Relaxed structures: Pm-3m RbMnF3(100) on F-43m BN(100)

2 cells of RbMnF3(100) on 10 of BN(100), with [010] along [02-1]; the film is strained by −3.9% and −3.9% in the plane and +4.3% along its normal. The learned potential PET-MAD placed the film on the substrate, for up to three pairs of terminations. DFT then relaxed up to 6 Å on each side of the interface, with the rest of the substrate held and the rest of the film rigid, and the same atoms of each slab alone.

The interface (80 B, 60 F, 20 Mn, 80 N and 20 Rb atoms), relaxed in r2SCAN+rVV10:
260
Lattice="-2.5531 7.6592 0 -7.6592 -2.5531 0 0 0 48" pbc="T T F"
B -5.109 0.002 6.636
B -0.003 0.002 6.636
B -7.662 2.555 6.636
B -2.556 2.555 6.636
B -5.109 5.108 6.636
N -7.661 -1.284 7.02
N -5.107 -1.267 7.017
N -7.66 1.286 7.017
N -5.107 1.27 7.02
N -2.554 1.286 7.017
N -7.661 3.823 7.02
N -5.107 3.839 7.017
N -2.554 3.823 7.02
N -5.107 6.376 7.02
N -2.554 6.392 7.017
B -6.383 -1.276 7.924
B -3.828 -1.276 7.925
B -6.382 1.277 7.925
B -3.83 1.277 7.924
B -1.276 1.277 7.925
B -8.935 3.831 7.925
B -6.383 3.83 7.924
B -3.828 3.83 7.925
B -1.277 3.83 7.924
B -3.83 6.383 7.924
N -6.395 0 8.831
N -3.817 0 8.832
N -1.289 0 8.831
N -8.948 2.553 8.831
N -6.37 2.553 8.832
N -3.842 2.553 8.831
N -1.264 2.553 8.832
N -8.923 5.106 8.832
N -6.395 5.106 8.831
N -3.817 5.106 8.832
B -7.658 0.001 9.739
B -5.106 0 9.738
B -2.552 0.001 9.739
B 0 0 9.738
B -7.659 2.553 9.738
B -5.105 2.554 9.739
B -2.553 2.553 9.738
B -7.658 5.107 9.739
B -5.106 5.106 9.738
B -2.552 5.107 9.739
N -7.659 -1.276 10.628
N -5.106 -1.276 10.628
N -7.659 1.276 10.628
N -5.106 1.277 10.628
N -2.553 1.276 10.628
N -7.659 3.83 10.628
N -5.106 3.83 10.628
N -2.553 3.83 10.628
N -5.106 6.383 10.628
N -2.553 6.383 10.628
B -6.383 -1.276 11.531
B -3.83 -1.276 11.531
B -6.383 1.276 11.531
B -3.83 1.276 11.531
B -1.276 1.277 11.531
B -8.936 3.83 11.531
B -6.383 3.83 11.531
B -3.83 3.83 11.531
B -1.276 3.83 11.531
B -3.83 6.383 11.531
N -6.383 0 12.434
N -3.83 0 12.434
N -1.276 0 12.434
N -8.936 2.553 12.434
N -6.383 2.553 12.434
N -3.83 2.553 12.434
N -1.276 2.553 12.434
N -8.936 5.106 12.434
N -6.383 5.106 12.434
N -3.83 5.106 12.434
B -7.659 0 13.336
B -5.106 0 13.336
B -2.553 0 13.336
B 0 0 13.336
B -7.659 2.553 13.336
B -5.106 2.553 13.336
B -2.553 2.553 13.336
B -7.659 5.106 13.336
B -5.106 5.106 13.336
B -2.553 5.106 13.336
N -7.659 -1.276 14.239
N -5.106 -1.276 14.239
N -7.659 1.276 14.239
N -5.106 1.277 14.239
N -2.553 1.276 14.239
N -7.659 3.83 14.239
N -5.106 3.83 14.239
N -2.553 3.83 14.239
N -5.106 6.383 14.239
N -2.553 6.383 14.239
B -6.383 -1.276 15.142
B -3.83 -1.276 15.142
B -6.383 1.276 15.142
B -3.83 1.276 15.142
B -1.276 1.277 15.142
B -8.936 3.83 15.142
B -6.383 3.83 15.142
B -3.83 3.83 15.142
B -1.276 3.83 15.142
B -3.83 6.383 15.142
N -6.383 0 16.044
N -3.83 0 16.044
N -1.276 0 16.044
N -8.936 2.553 16.044
N -6.383 2.553 16.044
N -3.83 2.553 16.044
N -1.276 2.553 16.044
N -8.936 5.106 16.044
N -6.383 5.106 16.044
N -3.83 5.106 16.044
B -7.664 0.001 16.946
B -5.106 -0.002 16.94
B -2.549 0.001 16.94
B -7.663 2.555 16.947
B -5.109 2.55 16.946
B -2.554 2.554 16.945
B -10.21 5.105 16.944
B -5.105 5.103 16.942
B -7.655 5.107 16.95
B -2.552 5.107 16.954
N -7.658 -1.295 17.849
N -5.098 -1.27 17.844
N -7.677 1.292 17.842
N -5.111 1.263 17.836
N -2.546 1.292 17.845
N -5.114 3.832 17.848
N -5.093 6.37 17.83
N -7.656 3.824 17.863
N -2.564 3.816 17.855
N -2.542 6.401 17.858
B -3.795 -1.236 18.737
B -6.401 1.238 18.73
B -3.833 1.251 18.745
B -3.833 6.417 18.745
B -6.373 -1.259 18.758
B -1.271 1.257 18.76
B -6.377 3.825 18.773
B -3.858 3.818 18.755
B -1.293 3.826 18.752
B -8.912 3.866 18.776
N -6.424 0.008 19.611
N -3.776 -0.008 19.622
N -1.298 -0.02 19.671
N -6.364 2.543 19.668
N -3.904 2.543 19.66
N -8.997 2.552 19.672
N -1.245 2.574 19.687
N -8.862 5.112 19.715
N -6.375 5.097 19.671
N -3.822 5.089 19.651
B -7.626 -0.16 20.27
B -2.556 0.128 20.28
B -5.135 2.285 20.309
B -2.594 5.276 20.259
B -7.598 5.391 20.262
Mn -7.651 2.194 21.23
Mn -2.67 2.76 21.293
Mn -5.122 5.315 21.356
F -5 -1.536 21.484
F -5.194 1.657 21.547
F -7.613 -0.694 21.617
F -2.556 0.674 21.63
F -2.679 5.823 21.591
Mn -9.421 5.074 21.924
F -7.79 3.798 22.343
F -4.177 3.809 22.287
F -1.312 3.756 22.415
F -5.131 6.136 23.209
Rb -4.923 0.016 23.904
F -9.237 5.267 23.998
Rb -1.264 1.54 24.351
Rb -6.134 3.735 24.39
Rb -2.533 5.066 24.371
F -7.342 1.274 24.54
F -3.738 2.436 24.564
F -6.947 5.797 26.23
F -3.164 7.055 26.384
F -8.247 3.276 26.526
Mn -8.884 5.156 26.46
F -6.959 -0.644 26.642
F -3.092 0.613 26.581
Mn -7.544 1.322 26.552
Mn -3.742 2.558 26.59
F -1.829 3.252 26.646
F -4.392 4.538 26.558
Mn -5.059 6.399 26.668
F -5.661 1.998 26.794
Rb -5.03 0.034 28.738
F -7.583 1.31 28.738
Rb -1.2 1.31 28.738
F -3.753 2.587 28.738
Rb -6.307 3.863 28.738
F -8.86 5.14 28.738
Rb -2.477 5.14 28.738
F -5.03 6.416 28.738
F -6.945 -0.604 30.928
F -3.115 0.672 30.928
Mn -7.583 1.31 30.928
F -5.668 1.949 30.928
Mn -3.753 2.587 30.928
F -8.221 3.225 30.928
F -1.839 3.225 30.928
F -4.392 4.502 30.928
Mn -8.86 5.14 30.928
F -6.945 5.778 30.928
Mn -5.03 6.416 30.928
F -3.115 7.055 30.928
Rb -5.03 0.034 33.118
F -7.583 1.31 33.118
Rb -1.2 1.31 33.118
F -3.753 2.587 33.118
Rb -6.307 3.863 33.118
F -8.86 5.14 33.118
Rb -2.477 5.14 33.118
F -5.03 6.416 33.118
F -6.945 -0.604 35.307
F -3.115 0.672 35.307
Mn -7.583 1.31 35.307
F -5.668 1.949 35.307
Mn -3.753 2.587 35.307
F -8.221 3.225 35.307
F -1.839 3.225 35.307
F -4.392 4.502 35.307
Mn -8.86 5.14 35.307
F -6.945 5.778 35.307
Mn -5.03 6.416 35.307
F -3.115 7.055 35.307
Rb -5.029 0.033 37.366
F -7.583 1.309 37.378
Rb -1.2 1.309 37.365
F -3.754 2.585 37.375
Rb -6.306 3.862 37.365
F -8.86 5.138 37.375
Rb -2.476 5.139 37.366
F -5.03 6.415 37.378
F -6.946 -0.605 39.449
F -3.117 0.671 39.449
F -5.668 1.945 39.45
F -8.223 3.224 39.449
F -1.838 3.221 39.45
F -4.393 4.501 39.449
F -6.945 5.774 39.45
F -3.115 7.051 39.45
Mn -7.585 1.31 39.457
Mn -3.755 2.586 39.456
Mn -8.861 5.139 39.456
Mn -5.032 6.416 39.457
Rb -5.027 0.033 41.485
F -7.585 1.309 41.482
Rb -1.201 1.308 41.483
F -3.756 2.585 41.478
Rb -6.307 3.861 41.483
F -8.862 5.138 41.478
Rb -2.474 5.139 41.485
F -5.032 6.415 41.482

The strained slab of Pm-3m RbMnF3(100) alone (60 F, 20 Mn and 20 Rb atoms), relaxed in r2SCAN+rVV10:
100
Lattice="-2.5531 7.6592 0 -7.6592 -2.5531 0 0 0 33.6" pbc="T T F"
F -6.924 -0.614 7.166
F -3.094 0.663 7.166
Mn -7.562 1.301 7.199
F -5.648 1.939 7.167
Mn -3.733 2.578 7.199
F -8.2 3.216 7.166
F -1.818 3.216 7.167
F -4.371 4.493 7.166
Mn -8.839 5.131 7.199
F -6.924 5.769 7.167
Mn -5.009 6.407 7.199
F -3.095 7.045 7.167
Rb -5.008 0.025 9.279
F -7.561 1.301 9.299
Rb -1.178 1.301 9.279
F -3.732 2.578 9.299
Rb -6.284 3.855 9.279
F -8.838 5.131 9.299
Rb -2.455 5.131 9.279
F -5.008 6.407 9.299
F -6.921 -0.613 11.436
F -3.091 0.664 11.436
Mn -7.559 1.302 11.434
F -5.644 1.94 11.436
Mn -3.73 2.578 11.434
F -8.198 3.217 11.436
F -1.815 3.216 11.436
F -4.368 4.493 11.436
Mn -8.836 5.131 11.434
F -6.921 5.769 11.436
Mn -5.006 6.408 11.434
F -3.091 7.046 11.436
Rb -5.004 0.026 13.557
F -7.557 1.302 13.557
Rb -1.174 1.302 13.557
F -3.727 2.579 13.557
Rb -6.28 3.855 13.557
F -8.833 5.132 13.557
Rb -2.45 5.132 13.557
F -5.004 6.408 13.557
F -6.918 -0.613 15.747
F -3.089 0.664 15.747
Mn -7.557 1.302 15.747
F -5.642 1.941 15.747
Mn -3.727 2.579 15.747
F -8.195 3.217 15.747
F -1.812 3.217 15.747
F -4.365 4.494 15.747
Mn -8.833 5.132 15.747
F -6.918 5.77 15.747
Mn -5.004 6.408 15.747
F -3.089 7.047 15.747
Rb -5.004 0.026 17.936
F -7.557 1.302 17.936
Rb -1.174 1.302 17.936
F -3.727 2.579 17.936
Rb -6.28 3.855 17.936
F -8.833 5.132 17.936
Rb -2.45 5.132 17.936
F -5.004 6.408 17.936
F -6.918 -0.613 20.126
F -3.089 0.664 20.126
Mn -7.557 1.302 20.126
F -5.642 1.941 20.126
Mn -3.727 2.579 20.126
F -8.195 3.217 20.126
F -1.812 3.217 20.126
F -4.365 4.494 20.126
Mn -8.833 5.132 20.126
F -6.918 5.77 20.126
Mn -5.004 6.408 20.126
F -3.089 7.047 20.126
Rb -5.003 0.025 22.185
F -7.557 1.301 22.197
Rb -1.173 1.301 22.184
F -3.727 2.577 22.194
Rb -6.279 3.854 22.184
F -8.834 5.131 22.194
Rb -2.45 5.131 22.185
F -5.004 6.407 22.197
F -6.92 -0.613 24.268
F -3.091 0.663 24.268
Mn -7.559 1.302 24.276
F -5.642 1.937 24.268
Mn -3.729 2.578 24.275
F -8.197 3.216 24.268
F -1.812 3.213 24.268
F -4.367 4.493 24.268
Mn -8.835 5.132 24.275
F -6.918 5.766 24.268
Mn -5.006 6.408 24.276
F -3.089 7.043 24.268
Rb -5.001 0.025 26.304
F -7.559 1.301 26.301
Rb -1.174 1.3 26.302
F -3.729 2.577 26.297
Rb -6.28 3.853 26.302
F -8.836 5.13 26.297
Rb -2.448 5.131 26.304
F -5.006 6.407 26.301
